Relaxed structures from a DFT study of C substituting for Si at the Σ11 (113)[1-10] symmetric tilt grain boundary in fluorite CoSi2

They can include metastable forms and reference structures, such as a clean host or a free molecule. Learned potentials proposed many of the starting structures, and made any amorphous part.

A periodic cell (CCo60Si119), relaxed in r2SCAN with the first 26 atoms held:
180
Lattice="9.3966 6.233 0 -5.638 6.233 0 0 0 24.167" pbc="T T T"
Si -1.751 3.025 0.036
Si 1.753 2.995 0.038
Si 3.632 9.229 0.038
Si 0.128 9.258 0.036
Si -3.774 4.719 1.103
Si 3.744 4.719 1.103
Si 0.012 4.784 1.135
Si 1.891 11.017 1.135
Si -1.89 6.442 1.382
Si 5.627 6.442 1.382
Si 0.009 0.153 1.489
Si 1.889 6.386 1.489
Si 1.903 6.186 22.574
Si 3.783 12.419 22.574
Si -1.891 6.326 22.694
Si 5.626 6.326 22.694
Co -0.003 2.228 22.853
Co 1.876 8.461 22.853
Si -3.765 4.527 23.04
Si 3.752 4.527 23.04
Si -0.001 4.692 23.037
Si 1.878 10.925 23.037
Co -3.831 6.83 24.094
Co 3.687 6.83 24.094
Co 0.06 6.886 24.142
Co 7.578 6.886 24.142
Co -1.871 4.109 2.04
Co 5.642 4.108 2.037
Co 1.869 4.043 2.059
Co 3.748 10.278 2.06
Si 1.882 1.764 2.302
Si -0.003 8.029 2.289
Si 3.759 7.998 2.291
Si 7.512 8.029 2.292
Si -0.01 3.486 3.307
Si 3.765 3.482 3.287
Si 1.864 9.722 3.297
Si 5.645 9.72 3.285
Co -0.007 1.203 3.486
Co -1.872 7.428 3.458
Co 1.874 7.438 3.482
Co 5.634 7.433 3.458
Si -1.872 5.183 4.077
Si 1.874 5.178 4.062
Si 5.624 5.186 4.069
Si 3.756 11.415 4.064
Si -3.755 6.871 4.738
Si -0.003 6.87 4.748
Si 3.757 6.865 4.73
Si 7.505 6.872 4.74
Co -3.753 4.614 5.278
Co 0.01 4.616 5.296
Co 3.742 4.612 5.28
Co 1.861 10.854 5.283
Si 1.869 8.549 5.545
Si -0.006 2.304 5.564
Si -1.869 8.535 5.554
Si 5.625 8.537 5.554
Si 3.753 10.275 6.435
Si -1.876 4.022 6.466
Si 5.617 4.032 6.468
Si 1.879 4.051 6.511
Co 1.886 1.733 6.746
Co 3.736 7.955 6.741
Co 0.013 7.956 6.772
Co 7.497 7.957 6.761
Si -3.744 5.704 7.287
Si 0.014 5.699 7.29
Si 3.728 5.714 7.263
Si 7.489 5.705 7.292
Si -0.002 1.156 7.916
Si -1.876 7.361 7.916
Si 5.614 7.389 7.95
Si 1.876 7.426 7.98
Co 3.76 11.39 8.525
Co -1.828 5.113 8.571
Co 5.543 5.15 8.558
Si 1.898 2.837 8.742
Co 1.886 5.202 8.667
Si 3.772 9.104 8.663
Si -1.907 2.826 8.758
Si -0.029 9.105 8.752
Si -3.69 4.538 9.705
Si 1.791 10.893 9.695
Si 0.004 4.45 9.811
Si 3.764 4.377 9.8
Co -0.014 2.192 9.96
C 1.865 6.709 9.978
Co -1.812 8.316 9.968
Co 5.517 8.443 10.003
Co 1.922 8.688 9.973
Si 9.354 6.222 10.565
Si -1.878 6.034 10.698
Si 5.654 6.119 10.666
Si 3.579 7.485 10.821
Si 0.166 7.559 10.8
Co 3.759 10.201 10.797
Si 1.898 1.46 10.852
Si 7.467 7.872 10.938
Co 1.926 5.1 11.139
Si 3.328 3.343 12.014
Si 0.524 3.354 12.01
Co -3.862 5.595 12.06
Co 7.604 5.609 12.065
Si 1.969 9.475 12.113
Si 5.517 9.452 12.106
Co -0.143 5.672 12.217
Co 3.958 5.711 12.258
Si 0.011 7.812 13.1
Si 1.875 1.508 13.156
Si 3.764 7.787 13.166
Si 7.544 7.826 13.164
Si -1.917 6.116 13.54
Si 1.878 6.066 13.481
Si 5.735 6.124 13.579
Si 3.745 12.37 13.581
Co -1.883 8.466 14.043
Co 0.035 2.245 14.091
Co 1.884 8.423 14.111
Co 5.641 8.441 14.121
Si -3.758 4.501 14.352
Si -0.023 4.516 14.37
Si 3.808 4.51 14.367
Si 1.891 10.716 14.372
Si -1.859 2.805 15.342
Si 1.9 2.795 15.344
Si -0.007 9.012 15.325
Si 3.763 9.004 15.365
Co 1.893 5.06 15.549
Co -1.903 5.078 15.568
Co 5.674 5.054 15.591
Co 3.767 11.293 15.569
Si 0.01 1.091 16.096
Si -1.87 7.331 16.08
Si 1.884 7.307 16.113
Si 5.639 7.311 16.125
Si -3.762 5.616 16.841
Si 0.002 5.619 16.789
Si 3.773 5.603 16.817
Si 7.538 5.627 16.825
Co 1.891 1.641 17.314
Co -0.002 7.871 17.318
Co 3.76 7.86 17.344
Co 7.53 7.881 17.317
Si 1.89 3.945 17.623
Si 5.64 3.933 17.642
Si -1.885 3.95 17.633
Si 3.769 10.166 17.637
Si 0.012 2.206 18.502
Si -1.875 8.431 18.513
Si 1.878 8.436 18.508
Si 5.648 8.431 18.517
Co 0.005 4.516 18.802
Co 3.762 4.496 18.849
Co 1.89 10.744 18.816
Co -3.757 4.495 18.856
Si -3.76 6.758 19.314
Si 0.007 6.759 19.317
Si 3.754 6.751 19.332
Si 7.529 6.76 19.317
Si -1.868 5.063 20.036
Si 1.876 5.062 20.033
Si 5.649 5.061 20.036
Si 3.759 11.296 20.041
Co 0.006 1.08 20.583
Co -1.875 7.299 20.583
Co 1.878 7.308 20.587
Co 5.644 7.297 20.585
Si -0.005 3.396 20.752
Si 3.764 3.356 20.82
Si 1.875 9.624 20.76
Si 5.645 9.587 20.824
Si 1.953 1.626 21.763
Si -0.079 7.882 21.78
Si 3.832 7.859 21.761
Si 7.441 7.882 21.778
Co 1.849 3.911 22.079
Co -1.852 3.965 22.093
Co 5.663 3.963 22.095
Co 3.73 10.143 22.083

A periodic cell (CCo60Si119), relaxed in r2SCAN with the first 26 atoms held:
180
Lattice="9.3966 6.233 0 -5.638 6.233 0 0 0 24.167" pbc="T T T"
Si -1.751 3.025 0.036
Si 1.753 2.995 0.038
Si 3.632 9.229 0.038
Si 0.128 9.258 0.036
Si -3.774 4.719 1.103
Si 3.744 4.719 1.103
Si 0.012 4.784 1.135
Si 1.891 11.017 1.135
Si -1.89 6.442 1.382
Si 5.627 6.442 1.382
Si 0.009 0.153 1.489
Si 1.889 6.386 1.489
Si 1.903 6.186 22.574
Si 3.783 12.419 22.574
Si -1.891 6.326 22.694
Si 5.626 6.326 22.694
Co -0.003 2.228 22.853
Co 1.876 8.461 22.853
Si -3.765 4.527 23.04
Si 3.752 4.527 23.04
Si -0.001 4.692 23.037
Si 1.878 10.925 23.037
Co -3.831 6.83 24.094
Co 3.687 6.83 24.094
Co 0.06 6.886 24.142
Co 7.578 6.886 24.142
Co -1.873 4.106 2.031
Co 5.644 4.104 2.032
Co 1.87 4.042 2.054
Co 3.748 10.275 2.055
Si 1.881 1.763 2.295
Si -0.002 8.027 2.29
Si 3.761 7.995 2.293
Si 7.515 8.028 2.29
Si -0.013 3.481 3.291
Si 3.767 3.479 3.275
Si 1.866 9.712 3.289
Si 5.647 9.711 3.275
Co -0.006 1.204 3.486
Co -1.876 7.432 3.458
Co 1.876 7.436 3.487
Co 5.641 7.431 3.454
Si -1.881 5.185 4.059
Si 1.873 5.179 4.052
Si 5.639 5.184 4.06
Si 3.758 11.413 4.053
Si -3.757 6.864 4.728
Si -0.006 6.874 4.749
Si 3.764 6.861 4.725
Si 7.509 6.872 4.749
Co -3.759 4.609 5.253
Co -0.007 4.617 5.265
Co 3.754 4.608 5.254
Co 1.88 10.847 5.262
Si -0.012 2.311 5.56
Si -1.877 8.534 5.557
Si 1.878 8.541 5.561
Si 5.641 8.534 5.554
Si 1.873 4.029 6.43
Si 5.634 4.031 6.437
Si 3.76 10.253 6.432
Si -1.886 4.031 6.451
Co 1.867 1.721 6.738
Co 3.76 7.943 6.735
Co 0.004 7.969 6.774
Co 7.51 7.967 6.772
Si -3.768 5.709 7.25
Si 0 5.713 7.26
Si 3.744 5.699 7.261
Si 7.527 5.707 7.26
Si -0.013 1.157 7.971
Si -1.888 7.399 7.956
Si 1.889 7.388 7.971
Si 5.634 7.39 7.982
Co 1.861 5.134 8.514
Co 5.636 5.15 8.487
Co -1.888 5.162 8.504
Co 3.769 11.363 8.506
Si 1.865 2.822 8.68
Si 3.775 9.042 8.687
Si 0.002 9.102 8.749
Si -1.902 2.855 8.765
Si -3.672 4.564 9.702
Si -0.095 4.593 9.697
Si 3.824 4.574 9.683
Si 1.813 10.821 9.675
Co -0.029 2.298 10.018
Co -1.9 8.489 10.008
Co 1.931 8.53 10.014
Co 5.623 8.491 10.032
Si 1.865 6.263 10.486
Si 9.367 6.262 10.47
Si -1.874 6.145 10.599
Si 5.642 6.087 10.625
Co 1.834 3.921 10.747
Co 3.791 10.161 10.753
Si 1.862 1.54 10.939
Si 0.015 7.927 10.962
Si 3.795 7.765 11.07
Si 7.484 7.884 11.074
Co 3.56 5.55 11.897
Co 7.693 5.578 11.868
Co -3.815 5.64 12.025
Co 0.057 5.608 11.999
Si 0.066 3.218 12.125
Si 3.653 3.217 12.098
Si 1.994 9.46 12.125
Si 5.523 9.512 12.113
Si 1.84 1.486 13.217
Si 0.053 7.729 13.196
Si 7.323 7.369 13.341
Si -1.851 6.052 13.438
Si 3.969 7.342 13.365
Si 1.869 6.033 13.529
Si 3.737 12.293 13.534
Co -0.077 2.121 14.131
Co -1.877 8.348 14.105
Co 1.985 8.311 14.131
Co 5.645 8.621 14.137
Si 3.763 4.425 14.332
Si -3.748 4.587 14.343
C 5.647 6.693 14.3
Si 1.89 10.642 14.331
Si -0.019 4.442 14.36
Si 0.032 9.039 15.319
Si 1.87 2.742 15.357
Si -1.85 2.823 15.377
Co 5.648 5.139 15.45
Si 3.729 9.035 15.379
Co -1.869 5.089 15.54
Co 1.876 5.006 15.552
Co 3.747 11.284 15.572
Si 0.001 1.065 16.16
Si -1.874 7.319 16.155
Si 1.881 7.271 16.155
Si 5.642 7.359 16.179
Si -3.753 5.605 16.829
Si 0.007 5.629 16.807
Si 3.748 5.598 16.827
Si 7.527 5.631 16.826
Co 1.882 1.625 17.348
Co 0.009 7.903 17.319
Co 3.766 7.857 17.34
Co 7.513 7.886 17.338
Si 1.885 3.922 17.639
Si -1.876 3.961 17.638
Si 5.637 3.973 17.587
Si 3.759 10.167 17.649
Si 0.001 2.21 18.519
Si -1.872 8.433 18.523
Si 1.889 8.441 18.515
Si 5.639 8.44 18.555
Co 0.006 4.524 18.809
Co 3.768 4.501 18.837
Co 1.87 10.755 18.806
Co -3.757 4.497 18.851
Si -3.764 6.754 19.339
Si 0.009 6.769 19.317
Si 3.752 6.755 19.337
Si 7.524 6.765 19.332
Si -1.867 5.067 20.042
Si 1.88 5.064 20.035
Si 5.644 5.066 20.04
Si 3.75 11.297 20.038
Co 0 1.078 20.591
Co -1.874 7.302 20.59
Co 1.88 7.311 20.588
Co 5.639 7.301 20.597
Si -0.008 3.4 20.758
Si 3.766 3.36 20.816
Si 1.874 9.63 20.756
Si 5.645 9.594 20.828
Si 1.953 1.627 21.767
Si -0.078 7.884 21.78
Si 3.828 7.861 21.768
Si 7.439 7.882 21.785
Co 1.851 3.912 22.077
Co -1.854 3.964 22.095
Co 5.663 3.964 22.093
Co 3.728 10.146 22.08

A periodic cell (CCo60Si119), relaxed in r2SCAN with the first 26 atoms held:
180
Lattice="9.3966 6.233 0 -5.638 6.233 0 0 0 24.167" pbc="T T T"
Si -1.751 3.025 0.036
Si 1.753 2.995 0.038
Si 3.632 9.229 0.038
Si 0.128 9.258 0.036
Si -3.774 4.719 1.103
Si 3.744 4.719 1.103
Si 0.012 4.784 1.135
Si 1.891 11.017 1.135
Si -1.89 6.442 1.382
Si 5.627 6.442 1.382
Si 0.009 0.153 1.489
Si 1.889 6.386 1.489
Si 1.903 6.186 22.574
Si 3.783 12.419 22.574
Si -1.891 6.326 22.694
Si 5.626 6.326 22.694
Co -0.003 2.228 22.853
Co 1.876 8.461 22.853
Si -3.765 4.527 23.04
Si 3.752 4.527 23.04
Si -0.001 4.692 23.037
Si 1.878 10.925 23.037
Co -3.831 6.83 24.094
Co 3.687 6.83 24.094
Co 0.06 6.886 24.142
Co 7.578 6.886 24.142
Co -1.873 4.104 2.031
Co 5.645 4.105 2.034
Co 1.869 4.041 2.055
Co 3.749 10.275 2.058
Si 1.879 1.76 2.288
Si -0.003 8.027 2.289
Si 3.761 7.995 2.296
Si 7.519 8.026 2.286
Si -0.013 3.476 3.288
Si 3.768 3.478 3.275
Si 1.868 9.712 3.293
Si 5.649 9.708 3.274
Co -1.88 7.428 3.449
Co -0.003 1.198 3.482
Co 1.875 7.432 3.483
Co 5.648 7.426 3.451
Si -1.879 5.181 4.058
Si 1.878 5.173 4.057
Si 5.643 5.178 4.066
Si 3.759 11.405 4.061
Si -3.755 6.851 4.72
Si -0.012 6.863 4.734
Si 3.768 6.854 4.712
Si 7.516 6.863 4.745
Co -3.753 4.601 5.26
Co -0.008 4.605 5.266
Co 3.764 4.603 5.262
Co 1.881 10.842 5.278
Si -1.886 8.528 5.541
Si 5.653 8.527 5.548
Si -0.003 2.298 5.558
Si 1.874 8.534 5.554
Si 1.876 4.015 6.428
Si 3.768 10.245 6.439
Si -1.884 4.024 6.458
Si 5.639 4.028 6.457
Co 1.878 1.704 6.726
Co 3.769 7.931 6.716
Co -0.022 7.957 6.746
Co 7.524 7.955 6.769
Si -3.764 5.69 7.268
Si -0.008 5.696 7.264
Si 3.765 5.687 7.269
Si 7.534 5.693 7.281
Si 1.873 7.347 7.875
Si 5.643 7.374 7.938
Si 0.007 1.142 7.965
Si -1.892 7.379 7.963
Co -1.894 5.141 8.536
Co 1.87 5.109 8.504
Co 3.773 11.348 8.537
Co 5.663 5.143 8.556
Si 1.873 2.801 8.681
Si -0.029 9.078 8.732
Si 3.791 9.053 8.687
Si -1.872 2.847 8.755
Si -3.731 4.523 9.745
Si -0.086 4.552 9.691
Si 3.831 4.55 9.687
Si 1.883 10.674 9.68
Co 1.88 8.401 9.837
Co 0.03 2.267 10.011
Co 5.655 8.446 9.991
Co -1.933 8.484 10.016
Si 1.809 6.228 10.526
Si -1.861 6.124 10.624
Si 3.738 12.341 10.57
Si 5.671 6.087 10.657
Co 1.879 3.986 10.769
Si 3.743 7.671 10.795
Si 0.004 7.893 10.923
Si 1.859 1.486 10.957
Si 7.543 7.829 10.956
Co 3.292 9.867 11.467
Si 0.118 3.219 12.12
Si 3.617 3.244 12.108
Co -3.829 5.567 12.076
Co 0.041 5.6 12.054
Co 3.675 5.676 12.074
Si 5.577 9.47 12.081
Co 7.56 5.601 12.207
C 2.132 9.937 12.766
Si 0.027 7.83 13.146
Si 3.719 7.932 13.093
Si 1.874 1.498 13.221
Si 7.524 7.786 13.204
Si -1.849 6.076 13.491
Si 5.583 6.126 13.507
Si 1.877 6.216 13.577
Si 3.778 12.373 13.64
Co -1.879 8.417 14.104
Co 5.621 8.412 14.112
Co 1.875 8.615 14.088
Co 0.01 2.216 14.152
Si 3.75 4.508 14.349
Si -3.758 4.491 14.375
Si 0.005 4.513 14.358
Si 1.855 10.858 14.479
Si -1.889 2.797 15.363
Si 1.894 2.814 15.369
Si 3.78 9.032 15.388
Si -0.031 9.052 15.357
Co -1.878 5.074 15.549
Co 1.886 5.105 15.55
Co 5.601 5.097 15.566
Co 3.77 11.311 15.623
Si -1.88 7.322 16.13
Si 5.63 7.333 16.143
Si 1.883 7.359 16.092
Si 0.004 1.1 16.159
Si -3.739 5.63 16.849
Si 0 5.64 16.803
Si 3.745 5.633 16.848
Si 7.504 5.652 16.853
Co 1.889 1.661 17.345
Co 0.004 7.892 17.322
Co 3.753 7.884 17.346
Co 7.511 7.894 17.346
Si -1.885 3.962 17.637
Si 1.884 3.965 17.629
Si 5.624 3.962 17.642
Si 3.764 10.184 17.663
Si 0.002 2.219 18.52
Si -1.869 8.444 18.528
Si 1.875 8.448 18.517
Si 5.634 8.446 18.535
Co 0.002 4.531 18.806
Co 1.873 10.754 18.824
Co -3.754 4.51 18.865
Co 3.755 4.508 18.858
Si -3.764 6.767 19.331
Si 0.007 6.772 19.322
Si 3.747 6.764 19.334
Si 7.523 6.768 19.336
Si -1.868 5.072 20.046
Si 1.871 5.07 20.041
Si 3.752 11.305 20.046
Si 5.639 5.07 20.051
Co 0.001 1.085 20.591
Co -1.875 7.305 20.59
Co 1.877 7.315 20.591
Co 5.638 7.304 20.592
Si -0.006 3.403 20.756
Si 3.763 3.361 20.824
Si 1.87 9.63 20.765
Si 5.644 9.593 20.828
Si 1.953 1.629 21.767
Si -0.081 7.884 21.786
Si 3.829 7.861 21.769
Si 7.436 7.885 21.787
Co 1.849 3.912 22.081
Co -1.852 3.965 22.096
Co 5.662 3.964 22.098
Co 3.728 10.145 22.083

A periodic cell (CCo60Si119), relaxed in r2SCAN with the first 26 atoms held:
180
Lattice="9.3966 6.233 0 -5.638 6.233 0 0 0 24.167" pbc="T T T"
Si -1.751 3.025 0.036
Si 1.753 2.995 0.038
Si 3.632 9.229 0.038
Si 0.128 9.258 0.036
Si -3.774 4.719 1.103
Si 3.744 4.719 1.103
Si 0.012 4.784 1.135
Si 1.891 11.017 1.135
Si -1.89 6.442 1.382
Si 5.627 6.442 1.382
Si 0.009 0.153 1.489
Si 1.889 6.386 1.489
Si 1.903 6.186 22.574
Si 3.783 12.419 22.574
Si -1.891 6.326 22.694
Si 5.626 6.326 22.694
Co -0.003 2.228 22.853
Co 1.876 8.461 22.853
Si -3.765 4.527 23.04
Si 3.752 4.527 23.04
Si -0.001 4.692 23.037
Si 1.878 10.925 23.037
Co -3.831 6.83 24.094
Co 3.687 6.83 24.094
Co 0.06 6.886 24.142
Co 7.578 6.886 24.142
Co -1.873 4.11 2.034
Co 5.646 4.113 2.037
Co 1.869 4.046 2.058
Co 3.748 10.278 2.06
Si 1.881 1.766 2.291
Si -0.001 8.035 2.29
Si 3.763 8 2.3
Si 7.516 8.032 2.291
Si -0.013 3.494 3.299
Si 3.768 3.493 3.281
Si 1.868 9.73 3.305
Si 5.648 9.724 3.286
Co -0.004 1.212 3.487
Co -1.875 7.441 3.454
Co 1.872 7.448 3.493
Co 5.647 7.441 3.466
Si -1.878 5.196 4.062
Si 1.874 5.193 4.055
Si 5.644 5.199 4.068
Si 3.758 11.421 4.059
Si -3.752 6.874 4.723
Si 3.764 6.882 4.733
Si -0.012 6.894 4.762
Si 7.517 6.893 4.766
Co -3.756 4.625 5.267
Co -0.008 4.637 5.276
Co 3.759 4.631 5.26
Co 1.882 10.87 5.288
Si -1.879 8.555 5.548
Si -0.002 2.327 5.56
Si 1.862 8.56 5.573
Si 5.659 8.551 5.567
Si 1.877 4.061 6.434
Si -1.881 4.058 6.467
Si 5.633 4.064 6.456
Si 3.765 10.296 6.46
Co 1.88 1.739 6.719
Co 3.759 7.984 6.736
Co -0.03 7.998 6.792
Co 7.544 7.991 6.801
Si -3.757 5.727 7.268
Si -0.005 5.741 7.271
Si 3.748 5.74 7.257
Si 7.542 5.731 7.295
Si 0.036 1.186 8.011
Si -1.912 7.421 8.009
Si 1.874 7.43 7.955
Si 5.639 7.413 7.955
Co -1.885 5.177 8.541
Co 1.87 5.182 8.518
Co 5.631 5.172 8.524
Si 1.878 2.864 8.648
Co 3.793 11.413 8.564
Si 3.775 9.083 8.692
Si -1.828 2.886 8.779
Si -0.059 9.125 8.763
Si -0.092 4.649 9.728
Si 3.828 4.617 9.7
Si 1.827 10.884 9.712
Si -3.667 4.591 9.766
Co 5.649 8.482 10.009
Co 1.869 8.572 9.995
Co 0.183 2.31 10.097
Co -2.066 8.506 10.102
Si 1.828 6.33 10.49
Si 5.656 6.145 10.624
Si -5.502 6.28 10.604
Si -1.958 6.179 10.659
Co 1.883 4.047 10.763
Co 3.752 10.18 10.778
Si 3.758 7.788 10.941
Si 7.592 7.901 10.941
Si -0.065 7.962 10.949
C 1.885 2.158 11.169
Co 7.593 5.622 12.011
Co 0.051 5.668 12.007
Si 0.082 3.311 12.126
Si 3.659 3.283 12.127
Co -3.832 5.415 12.111
Co 3.709 5.622 12.05
Si 5.578 9.357 12.123
Si 1.962 9.472 12.12
Si 1.865 1.433 12.897
Si 3.744 7.697 13.219
Si 7.538 7.725 13.179
Si 0 7.753 13.181
Si -1.911 6.031 13.429
Si 5.647 6.011 13.451
Si 3.785 12.318 13.539
Si 1.862 6.091 13.565
Co 0.048 2.183 14.068
Co 5.642 8.309 14.128
Co -1.933 8.357 14.054
Co 1.876 8.423 14.134
Si -3.761 4.406 14.348
Si 3.746 4.436 14.374
Si -0.002 4.472 14.364
Si 1.88 10.711 14.357
Si -1.866 2.741 15.332
Si 1.885 2.721 15.317
Si -0.037 8.972 15.342
Si 3.774 8.977 15.364
Co -1.886 5.024 15.511
Co 5.627 5.015 15.527
Co 3.764 11.257 15.549
Co 1.878 5.019 15.558
Si 0.014 1.048 16.085
Si -1.895 7.272 16.094
Si 1.877 7.277 16.126
Si 5.636 7.259 16.15
Si -3.751 5.578 16.803
Si -0.013 5.59 16.791
Si 3.759 5.577 16.823
Si 7.514 5.588 16.79
Co 1.882 1.602 17.327
Co -0.014 7.839 17.318
Co 3.758 7.835 17.342
Co 7.529 7.844 17.315
Si -1.885 3.916 17.615
Si 1.882 3.901 17.617
Si 5.63 3.913 17.623
Si 3.763 10.143 17.628
Si 0.005 2.182 18.501
Si -1.882 8.409 18.514
Si 1.87 8.416 18.504
Si 5.647 8.411 18.515
Co -3.757 4.479 18.835
Co -0.001 4.493 18.796
Co 3.758 4.474 18.843
Co 1.877 10.728 18.799
Si -3.767 6.735 19.326
Si 0.003 6.738 19.322
Si 3.749 6.733 19.334
Si 7.528 6.74 19.319
Si -1.873 5.047 20.031
Si 1.872 5.047 20.026
Si 5.643 5.049 20.033
Si 3.753 11.282 20.027
Co 0 1.067 20.586
Co -1.878 7.286 20.584
Co 1.875 7.3 20.587
Co 5.642 7.288 20.582
Si 3.763 3.345 20.82
Si -0.007 3.384 20.752
Si 1.872 9.617 20.754
Si 5.644 9.581 20.817
Si 1.95 1.622 21.76
Si -0.08 7.878 21.778
Si 3.83 7.856 21.758
Si 7.439 7.877 21.778
Co 1.849 3.909 22.078
Co -1.854 3.96 22.092
Co 5.663 3.959 22.093
Co 3.729 10.142 22.077

A periodic cell (CCo60Si119), relaxed in r2SCAN with the first 26 atoms held:
180
Lattice="9.3966 6.233 0 -5.638 6.233 0 0 0 24.167" pbc="T T T"
Si -1.751 3.025 0.036
Si 1.753 2.995 0.038
Si 3.632 9.229 0.038
Si 0.128 9.258 0.036
Si -3.774 4.719 1.103
Si 3.744 4.719 1.103
Si 0.012 4.784 1.135
Si 1.891 11.017 1.135
Si -1.89 6.442 1.382
Si 5.627 6.442 1.382
Si 0.009 0.153 1.489
Si 1.889 6.386 1.489
Si 1.903 6.186 22.574
Si 3.783 12.419 22.574
Si -1.891 6.326 22.694
Si 5.626 6.326 22.694
Co -0.003 2.228 22.853
Co 1.876 8.461 22.853
Si -3.765 4.527 23.04
Si 3.752 4.527 23.04
Si -0.001 4.692 23.037
Si 1.878 10.925 23.037
Co -3.831 6.83 24.094
Co 3.687 6.83 24.094
Co 0.06 6.886 24.142
Co 7.578 6.886 24.142
Co -1.873 4.109 2.033
Co 5.645 4.111 2.036
Co 1.869 4.046 2.058
Co 3.748 10.278 2.059
Si 1.881 1.766 2.292
Si -0.002 8.034 2.291
Si 3.763 8 2.302
Si 7.518 8.032 2.292
Si -0.013 3.494 3.299
Si 3.768 3.493 3.281
Si 1.867 9.729 3.304
Si 5.648 9.722 3.284
Co -0.001 1.212 3.489
Co -1.877 7.442 3.457
Co 1.871 7.448 3.492
Co 5.649 7.439 3.464
Si -1.878 5.197 4.058
Si 1.874 5.193 4.055
Si 5.643 5.199 4.064
Si 3.759 11.421 4.058
Si -3.753 6.876 4.735
Si 3.762 6.882 4.73
Si -0.014 6.895 4.763
Si 7.519 6.892 4.765
Co -3.752 4.623 5.262
Co -0.01 4.637 5.275
Co 3.761 4.631 5.259
Co 1.88 10.87 5.285
Si -0.002 2.325 5.564
Si 5.662 8.549 5.565
Si -1.882 8.556 5.551
Si 1.858 8.56 5.574
Si 1.876 4.064 6.436
Si 3.765 10.291 6.449
Si -1.88 4.051 6.464
Si 5.633 4.063 6.457
Co 1.881 1.747 6.734
Co 3.761 7.984 6.731
Co -0.035 8 6.797
Co 7.542 7.985 6.806
Si -3.749 5.729 7.254
Si -0.011 5.742 7.269
Si 3.747 5.74 7.255
Si 7.534 5.723 7.297
Si 5.634 7.397 7.948
Si 0.039 1.178 7.999
Si -1.916 7.414 8.005
Si 1.873 7.439 7.95
Co 1.871 5.201 8.5
Co 5.61 5.154 8.54
Co 3.798 11.401 8.541
Co -1.876 5.168 8.553
Si 1.869 2.919 8.668
Si 3.768 9.074 8.69
Si -1.8 2.868 8.784
Si -0.088 9.117 8.77
Si -3.666 4.482 9.669
Si -0.069 4.61 9.717
Si 3.804 4.581 9.719
Si 1.828 10.871 9.697
Co 5.668 8.447 10.004
Co 1.846 8.578 10
Co 0.211 2.313 10.09
Co -2.138 8.483 10.103
Si -5.439 6.291 10.522
Si 1.804 6.35 10.481
Si 5.674 6.133 10.64
Si -2.045 6.185 10.62
Co 1.869 4.161 10.831
Co 3.771 10.194 10.765
Si 3.757 7.793 10.931
Si 7.627 7.879 10.938
Si -0.118 7.952 10.942
C -3.767 7.253 11.052
Co 7.663 5.643 12.005
Co -0.015 5.71 11.998
Si 3.616 3.326 12.118
Si 0.118 3.355 12.119
Co -3.798 5.415 12.129
Co 3.737 5.657 12.062
Si 5.579 9.363 12.119
Si 1.989 9.487 12.117
Si 1.867 1.533 12.864
Si 3.749 7.713 13.219
Si 7.549 7.747 13.173
Si -0.008 7.788 13.171
Si 5.67 6.027 13.444
Si -1.915 6.064 13.49
Si 1.85 6.098 13.537
Si 3.804 12.338 13.583
Co -1.952 8.383 14.043
Co 0.066 2.194 14.054
Co 5.651 8.323 14.125
Co 1.875 8.436 14.125
Si -3.752 4.417 14.349
Si -0.018 4.487 14.356
Si 3.754 4.462 14.358
Si 1.897 10.724 14.356
Si -1.855 2.746 15.336
Si 1.884 2.74 15.338
Si -0.042 8.984 15.337
Si 3.777 8.979 15.366
Co -1.885 5.025 15.534
Co 1.872 5.036 15.544
Co 5.637 5.027 15.518
Co 3.773 11.259 15.564
Si 0.019 1.056 16.081
Si -1.898 7.281 16.08
Si 1.878 7.288 16.118
Si 5.639 7.268 16.148
Si -3.747 5.583 16.819
Si -0.01 5.598 16.795
Si 3.761 5.581 16.812
Si 7.518 5.592 16.793
Co 1.884 1.609 17.331
Co -0.017 7.848 17.311
Co 3.758 7.836 17.343
Co 7.534 7.844 17.314
Si -1.885 3.917 17.624
Si 1.882 3.914 17.613
Si 5.633 3.922 17.618
Si 3.767 10.143 17.634
Si 0.007 2.185 18.503
Si -1.88 8.413 18.514
Si 1.869 8.417 18.502
Si 5.65 8.412 18.514
Co -3.756 4.479 18.845
Co 0.001 4.496 18.798
Co 3.759 4.479 18.836
Co 1.879 10.728 18.8
Si -3.766 6.737 19.327
Si 0.003 6.742 19.316
Si 3.749 6.735 19.334
Si 7.529 6.741 19.319
Si 1.874 5.05 20.026
Si 5.644 5.05 20.031
Si -1.87 5.05 20.033
Si 3.754 11.284 20.03
Co 0 1.069 20.587
Co -1.876 7.289 20.584
Co 1.875 7.301 20.586
Co 5.643 7.288 20.582
Si 3.763 3.348 20.817
Si -0.006 3.386 20.753
Si 1.871 9.618 20.754
Si 5.645 9.579 20.821
Si 1.951 1.624 21.761
Si -0.08 7.879 21.779
Si 3.83 7.856 21.758
Si 7.439 7.878 21.779
Co 1.85 3.91 22.078
Co -1.854 3.961 22.093
Co 5.663 3.961 22.093
Co 3.729 10.141 22.078
